Relaxed structures: InAs/In0.5625Ga0.4375As0.5625Sb0.4375 on InAs(110)

Each layer is strained to the substrate's lattice, and an alloy is one quasirandom cell.

A superlattice of the two layers (As50Ga14In50Sb14), relaxed in r2SCAN:
128
Lattice="8.6069 0 0 0 12.172 0 0 0 34.4408" pbc="T T T"
As 2.165 4.485 1.014
In 4.276 6.086 1.043
As 6.429 4.557 1.148
In 0.014 6.005 1.119
As 2.164 10.614 1.135
In 0.008 12.107 1.142
As 6.441 10.628 1.168
In 4.293 12.146 1.152
In 2.158 3.001 3.217
As 4.297 7.539 3.249
As 4.306 1.49 3.292
As 8.602 1.496 3.263
In 6.446 3.013 3.277
As 0.004 7.544 3.259
In 2.154 9.059 3.257
In 6.45 9.059 3.274
As 2.149 4.51 5.389
As 6.458 4.524 5.426
In 0.004 6.04 5.42
In 4.299 6.032 5.414
As 2.147 10.601 5.398
As 6.458 10.598 5.414
In 0 12.131 5.412
In 4.302 12.114 5.422
As 0.002 1.464 7.578
As 4.302 1.467 7.568
In 2.151 2.99 7.551
In 6.456 2.984 7.557
As 0.003 7.564 7.568
As 4.3 7.564 7.563
In 2.15 9.09 7.559
In 6.457 9.083 7.569
As 2.153 4.508 9.713
As 6.456 4.523 9.688
In 0.006 6.035 9.713
In 4.299 6.037 9.715
As 2.153 10.595 9.722
As 6.456 10.602 9.721
In 0.005 12.123 9.744
In 4.301 12.122 9.722
In 6.456 3.004 11.828
As 4.306 1.481 11.862
As 8.606 1.48 11.9
In 2.154 3.001 11.882
As 0 7.544 11.872
As 4.306 7.537 11.885
In 2.154 9.06 11.866
In 6.456 9.066 11.861
As 6.461 4.504 13.982
In 0.003 6.033 14.034
As 2.152 10.608 13.995
As 6.458 10.597 14.001
In 4.303 12.113 13.998
As 2.152 4.508 14.057
In 4.307 6.041 14.065
In 0.004 12.118 14.053
In 6.481 2.904 16.068
As 4.29 1.446 16.151
In 2.14 2.971 16.204
As 0.023 7.581 16.17
As 4.286 7.626 16.19
In 2.132 9.144 16.174
In 6.481 9.121 16.182
As 0.028 1.374 16.284
Sb 6.447 4.574 18.278
As 6.57 10.75 18.267
Ga 0.045 12.134 18.34
In 4.276 12.12 18.321
As 2.154 4.445 18.408
In 0.134 6.13 18.37
In 4.163 6.151 18.373
As 2.049 10.648 18.369
As 0.128 1.424 20.376
As 4.168 1.521 20.443
In 6.472 2.839 20.432
Ga 2.127 2.952 20.384
As 4.164 7.846 20.396
In 6.492 9.151 20.355
Ga 2.122 9.262 20.43
As 0.147 7.732 20.472
Ga 0.162 0.049 22.442
Ga 4.133 0.076 22.417
Ga 0.078 6.211 22.404
As 2.16 10.75 22.43
Sb 6.53 4.742 22.46
In 4.232 6.321 22.547
Sb 6.438 10.901 22.522
Sb 2.08 4.523 22.552
Sb 4.18 1.526 24.629
Sb 0.035 7.598 24.636
Sb 0.133 1.419 24.737
In 6.498 3.065 24.666
In 2.18 9.346 24.698
Ga 2.118 3.132 24.824
As 4.256 7.75 24.769
In 6.413 9.259 24.792
As 2.17 4.419 26.932
In 4.141 6.195 26.913
As 6.563 10.777 26.935
Sb 6.421 4.6 26.962
In 0.146 6.093 26.996
As 2.058 10.661 27.004
Ga 0.056 12.118 26.969
In 4.27 12.137 26.97
Ga 2.133 2.947 28.946
As 0.124 1.436 28.965
As 4.161 7.843 28.979
In 6.492 9.138 28.986
Ga 2.124 9.248 29.041
As 4.168 1.526 29.086
In 6.466 2.844 29.106
As 0.15 7.722 29.08
Ga 0.158 0.053 31.022
Ga 0.08 6.213 31.019
As 2.158 10.74 31.048
Ga 4.135 0.072 31.052
Sb 2.084 4.525 31.107
Sb 6.534 4.747 31.135
In 4.235 6.305 31.112
Sb 6.438 10.895 31.153
Sb 0.108 1.495 33.256
Sb 4.192 1.54 33.262
Sb 0.021 7.59 33.253
In 2.207 9.297 33.301
Ga 2.128 3.145 33.389
In 6.474 3.134 33.394
As 4.271 7.68 33.359
In 6.386 9.222 33.4
